Relaxed structures from a DFT study of S on Ir's site at the coherent twin boundary on (111) in Ir (Fm-3m)

They can include metastable forms and reference structures, such as a clean host or a free molecule. Learned potentials proposed many of the starting structures, and made any amorphous part.

A guest at one site (Ir191S), relaxed in r2SCAN:
192
Lattice="8.1569 -4.7094 0 0 9.4187 0 0 0 35.5277" pbc="T T T"
Ir 0.002 0.013 0.017
Ir 2.708 4.7 0.017
S 3.149 1.322 1.863
Ir 5.446 -3.143 2.217
Ir 8.149 -3.14 2.225
Ir 4.077 -0.799 2.231
Ir 6.816 -0.796 2.218
Ir 5.449 1.578 2.231
Ir 1.355 3.931 2.225
Ir 6.806 3.905 2.222
Ir 4.066 3.958 2.241
Ir 0.007 6.274 2.217
Ir 2.74 6.281 2.222
Ir 1.324 8.627 2.241
Ir 6.795 -3.924 4.444
Ir 5.434 -1.567 4.442
Ir 2.704 -1.548 4.445
Ir 6.793 0.787 4.442
Ir 0.017 3.13 4.431
Ir 5.411 3.141 4.445
Ir 8.151 3.142 4.447
Ir 1.358 5.496 4.444
Ir 4.073 5.498 4.447
Ir 1.345 0.79 4.457
Ir 4.071 0.789 4.493
Ir 2.707 3.149 4.457
Ir 6.794 -2.355 6.65
Ir 8.155 0.002 6.65
Ir 4.075 -2.348 6.653
Ir 2.713 0.004 6.658
Ir 5.445 -0.004 6.665
Ir 1.356 2.356 6.654
Ir 4.071 2.358 6.658
Ir 6.79 2.354 6.653
Ir 2.714 4.72 6.664
Ir 5.43 4.711 6.654
Ir 8.145 4.708 6.664
Ir 1.354 7.07 6.654
Ir 5.436 -3.137 8.883
Ir 8.155 -3.138 8.888
Ir 1.356 -0.783 8.888
Ir 4.075 -0.782 8.889
Ir 6.791 -0.781 8.874
Ir 2.716 1.571 8.881
Ir 5.434 1.571 8.889
Ir 8.153 1.57 8.883
Ir 1.357 3.925 8.888
Ir 4.075 3.926 8.888
Ir 6.8 3.929 8.874
Ir 2.716 6.275 8.874
Ir 8.155 -4.708 11.114
Ir 6.795 -2.352 11.111
Ir 2.717 0.001 11.113
Ir 5.436 0.001 11.114
Ir 8.153 0 11.111
Ir 1.358 2.356 11.113
Ir 4.077 2.356 11.113
Ir 6.796 2.357 11.111
Ir 2.717 4.71 11.114
Ir 5.438 4.711 11.11
Ir 1.359 7.063 11.11
Ir 4.075 7.064 11.111
Ir 6.795 -3.924 13.321
Ir 2.717 -1.569 13.319
Ir 5.437 -1.569 13.32
Ir 8.155 -1.569 13.319
Ir 1.357 0.785 13.32
Ir 4.077 0.785 13.321
Ir 6.796 0.785 13.32
Ir 2.717 3.141 13.32
Ir 5.436 3.141 13.319
Ir 8.155 3.14 13.32
Ir 1.358 5.495 13.321
Ir 4.076 5.496 13.32
Ir 5.437 -3.139 15.543
Ir 8.156 -3.139 15.543
Ir 1.359 -0.785 15.543
Ir 4.077 -0.785 15.543
Ir 6.796 -0.784 15.541
Ir 2.718 1.57 15.541
Ir 5.437 1.571 15.543
Ir 8.156 1.57 15.543
Ir 1.358 3.925 15.543
Ir 4.078 3.925 15.543
Ir 6.797 3.925 15.541
Ir 2.718 6.279 15.541
Ir 4.077 -2.354 17.761
Ir 6.797 -2.354 17.761
Ir -0.001 0 17.762
Ir 2.718 0 17.762
Ir 5.438 0 17.762
Ir 1.359 2.355 17.762
Ir 4.078 2.355 17.762
Ir 6.796 2.355 17.761
Ir 0 4.709 17.761
Ir 2.718 4.71 17.762
Ir 5.437 4.709 17.761
Ir 1.359 7.064 17.761
Ir 6.797 -3.925 19.981
Ir 2.719 -1.57 19.98
Ir 5.438 -1.57 19.981
Ir 1.359 0.785 19.981
Ir 4.078 0.785 19.98
Ir 6.797 0.784 19.981
Ir 0 3.14 19.98
Ir 2.719 3.14 19.981
Ir 5.438 3.139 19.98
Ir 1.36 5.494 19.981
Ir 4.078 5.494 19.981
Ir 0 7.849 19.981
Ir 5.439 -3.14 22.203
Ir 1.36 -0.786 22.203
Ir 4.079 -0.785 22.203
Ir 6.798 -0.786 22.203
Ir 0.001 1.569 22.203
Ir 2.72 1.569 22.203
Ir 5.438 1.569 22.203
Ir 1.36 3.924 22.203
Ir 4.079 3.924 22.203
Ir 6.798 3.924 22.203
Ir 0.001 6.279 22.203
Ir 2.72 6.279 22.203
Ir 4.079 -2.356 24.411
Ir 6.798 -2.355 24.411
Ir 0.001 -0.001 24.411
Ir 2.72 0 24.41
Ir 5.439 -0.001 24.412
Ir 1.36 2.354 24.41
Ir 4.079 2.354 24.41
Ir 6.799 2.354 24.411
Ir 0.001 4.709 24.411
Ir 2.72 4.709 24.411
Ir 5.439 4.708 24.411
Ir 1.361 7.063 24.411
Ir 6.8 -3.926 26.64
Ir 2.721 -1.57 26.639
Ir 5.44 -1.571 26.64
Ir 1.362 0.785 26.64
Ir 4.079 0.784 26.637
Ir 6.8 0.783 26.64
Ir 0.002 3.138 26.638
Ir 2.72 3.137 26.64
Ir 5.439 3.138 26.639
Ir 1.362 5.493 26.64
Ir 4.08 5.492 26.639
Ir 0.002 7.849 26.639
Ir 4.082 -2.356 28.867
Ir 6.8 -2.356 28.868
Ir 2.723 -0.002 28.867
Ir 5.443 -0.003 28.869
Ir 1.363 2.352 28.867
Ir 4.082 2.352 28.867
Ir 6.8 2.352 28.867
Ir 0.002 4.708 28.868
Ir 2.723 4.708 28.87
Ir 5.441 4.707 28.865
Ir 1.363 7.063 28.865
Ir 0.003 9.416 28.87
Ir 1.363 -0.787 31.076
Ir 4.083 -0.787 31.074
Ir 6.807 -0.79 31.083
Ir 0.005 1.566 31.076
Ir 2.721 1.568 31.076
Ir 5.442 1.567 31.074
Ir 1.365 3.922 31.076
Ir 4.082 3.922 31.076
Ir 6.804 3.925 31.073
Ir 0.005 6.277 31.075
Ir 2.722 6.273 31.073
Ir 5.442 6.275 31.075
Ir 6.801 -3.925 33.303
Ir 5.437 -1.571 33.3
Ir 8.155 -1.569 33.286
Ir 1.363 0.779 33.302
Ir 4.084 0.781 33.283
Ir 6.798 0.786 33.3
Ir 2.726 3.139 33.302
Ir 5.453 3.142 33.28
Ir 1.362 5.491 33.303
Ir 4.081 5.49 33.304
Ir 0.005 7.849 33.304
Ir 2.724 7.834 33.28
Ir 6.797 -2.356 35.523
Ir 2.706 -0.013 35.505
Ir 5.457 -0.011 35.508
Ir 1.322 2.376 35.512
Ir 4.083 2.372 35.505
Ir 6.81 2.359 35.513
Ir 0.001 4.71 35.523
Ir 5.438 4.706 35.522
Ir 1.362 7.065 35.522
Ir 4.081 7.051 35.513

A guest at one site (Ir191S), relaxed in r2SCAN:
192
Lattice="8.1569 -4.7094 0 0 9.4187 0 0 0 35.5277" pbc="T T T"
Ir 4.096 -2.365 -0.003
Ir 6.793 -2.348 0.006
Ir 2.729 0.007 0.012
Ir 5.444 -0.005 -0.003
Ir 4.087 2.335 0.003
Ir 6.763 2.347 0.022
Ir 1.349 2.388 0.022
Ir 0.021 4.712 0.003
Ir 2.726 4.706 -0.003
Ir 5.43 4.709 0.006
Ir 1.358 7.052 0.012
Ir 5.456 -3.15 2.208
Ir 8.146 -3.132 2.232
Ir 4.076 -0.783 2.218
Ir 6.796 -0.784 2.221
Ir 2.692 1.572 2.222
Ir 5.432 1.572 2.224
Ir 8.142 1.592 2.222
Ir 1.355 3.929 2.224
Ir 4.077 3.925 2.221
Ir 6.785 3.93 2.232
Ir 2.716 6.281 2.218
Ir 1.352 -0.78 2.271
Ir 6.794 -3.923 4.445
Ir 5.437 -1.567 4.441
Ir 1.354 0.787 4.449
Ir 4.071 0.784 4.444
Ir 6.792 0.791 4.445
Ir 2.711 3.141 4.445
Ir 8.152 3.143 4.449
Ir 1.357 5.501 4.444
Ir 4.076 5.494 4.441
Ir 2.724 -1.573 4.458
Ir 8.153 -1.562 4.455
Ir 5.429 3.139 4.455
Ir 4.074 -2.352 6.646
Ir 8.155 -0.003 6.645
Ir 4.08 2.358 6.645
Ir 8.153 -4.707 6.653
Ir 6.794 -2.354 6.658
Ir 2.715 0.002 6.661
Ir 5.435 0.001 6.654
Ir 1.357 2.355 6.659
Ir 6.796 2.357 6.659
Ir 2.716 4.711 6.654
Ir 5.435 4.712 6.658
Ir 1.356 7.066 6.661
Ir 5.436 -3.138 8.882
Ir 8.154 -3.138 8.883
Ir 1.357 -0.783 8.884
Ir 4.076 -0.784 8.884
Ir 6.795 -0.783 8.883
Ir 2.716 1.571 8.882
Ir 5.434 1.57 8.883
Ir 8.154 1.572 8.882
Ir 1.357 3.927 8.883
Ir 4.076 3.925 8.883
Ir 6.795 3.926 8.883
Ir 2.717 6.281 8.884
Ir 8.155 -4.708 11.112
Ir 4.077 -2.354 11.11
Ir 6.797 -2.353 11.112
Ir 2.717 0 11.113
Ir 5.436 0.001 11.11
Ir 8.155 0.001 11.11
Ir 1.357 2.357 11.112
Ir 4.076 2.356 11.11
Ir 6.795 2.356 11.112
Ir 2.717 4.711 11.11
Ir 5.436 4.709 11.112
Ir 1.358 7.065 11.113
Ir 6.796 -3.924 13.319
Ir 2.718 -1.569 13.319
Ir 5.436 -1.569 13.319
Ir 8.156 -1.569 13.319
Ir 1.358 0.786 13.319
Ir 4.078 0.786 13.319
Ir 6.796 0.785 13.319
Ir 2.718 3.14 13.319
Ir 5.436 3.14 13.319
Ir 8.156 3.14 13.319
Ir 1.358 5.494 13.319
Ir 4.077 5.495 13.319
Ir 5.438 -3.139 15.542
Ir 1.359 -0.785 15.542
Ir 4.078 -0.785 15.542
Ir 6.797 -0.784 15.542
Ir -0.001 1.57 15.541
Ir 2.718 1.57 15.541
Ir 5.437 1.57 15.542
Ir 1.359 3.925 15.542
Ir 4.078 3.925 15.542
Ir 6.797 3.925 15.541
Ir -0.001 6.28 15.541
Ir 2.719 6.28 15.542
Ir 4.078 -2.354 17.76
Ir 6.797 -2.355 17.761
Ir 0 0 17.761
Ir 2.719 0 17.761
Ir 5.438 0 17.762
Ir 1.36 2.355 17.761
Ir 4.079 2.354 17.76
Ir 6.797 2.354 17.761
Ir 0 4.709 17.76
Ir 2.719 4.709 17.762
Ir 5.438 4.709 17.761
Ir 1.36 7.064 17.761
Ir 6.798 -3.925 19.98
Ir 2.72 -1.57 19.98
Ir 5.439 -1.57 19.98
Ir 1.36 0.785 19.98
Ir 4.079 0.785 19.98
Ir 6.798 0.784 19.98
Ir 0.001 3.139 19.98
Ir 2.72 3.139 19.98
Ir 5.439 3.139 19.98
Ir 1.36 5.494 19.98
Ir 4.079 5.494 19.98
Ir 0.001 7.849 19.98
Ir 5.439 -3.14 22.201
Ir 1.361 -0.786 22.202
Ir 4.08 -0.786 22.203
Ir 6.799 -0.785 22.203
Ir 0.001 1.569 22.203
Ir 2.721 1.569 22.201
Ir 5.439 1.569 22.203
Ir 1.361 3.924 22.203
Ir 4.08 3.923 22.203
Ir 6.799 3.924 22.203
Ir 0.002 6.278 22.201
Ir 2.721 6.278 22.203
Ir 4.081 -2.356 24.411
Ir 6.799 -2.355 24.411
Ir 0.002 -0.001 24.411
Ir 2.721 -0.001 24.409
Ir 5.439 -0.001 24.411
Ir 1.361 2.353 24.41
Ir 4.08 2.354 24.409
Ir 6.8 2.354 24.41
Ir 0.002 4.708 24.409
Ir 2.721 4.709 24.411
Ir 5.439 4.709 24.411
Ir 1.361 7.063 24.409
Ir 6.801 -3.927 26.639
Ir 2.721 -1.571 26.639
Ir 5.439 -1.572 26.639
Ir 1.362 0.783 26.639
Ir 4.082 0.784 26.638
Ir 6.801 0.784 26.636
Ir 0.003 3.14 26.641
Ir 2.722 3.137 26.636
Ir 5.439 3.137 26.641
Ir 1.362 5.492 26.638
Ir 4.081 5.494 26.639
Ir 0.003 7.848 26.639
Ir 4.087 -2.36 28.874
Ir 6.804 -2.358 28.868
Ir 0.002 -0.001 28.868
Ir 2.723 -0.003 28.865
Ir 5.444 -0.002 28.867
Ir 1.363 2.353 28.867
Ir 4.087 2.355 28.864
Ir 6.801 2.353 28.867
Ir 0.004 4.701 28.864
Ir 2.724 4.706 28.867
Ir 5.444 4.705 28.868
Ir 1.364 7.062 28.865
Ir 5.436 -3.138 31.065
Ir 1.365 -0.788 31.06
Ir 4.079 -0.784 31.077
Ir 6.801 -0.788 31.08
Ir 0.008 1.569 31.08
Ir 2.736 1.573 31.058
Ir 5.443 1.57 31.081
Ir 1.362 3.92 31.081
Ir 4.082 3.923 31.08
Ir 6.802 3.918 31.08
Ir 0.006 6.263 31.058
Ir 2.718 6.278 31.077
Ir 6.76 -3.903 33.293
Ir 2.738 -1.581 33.288
Ir 5.439 -1.568 33.304
Ir 8.146 -1.579 33.325
Ir 1.364 0.803 33.285
Ir 4.092 0.789 33.294
Ir 6.8 0.786 33.302
Ir 2.719 3.137 33.302
Ir 8.144 3.126 33.285
Ir 5.441 3.153 33.325
Ir 1.363 5.481 33.294
Ir 4.078 5.492 33.304
S 0.429 -0.247 35.166
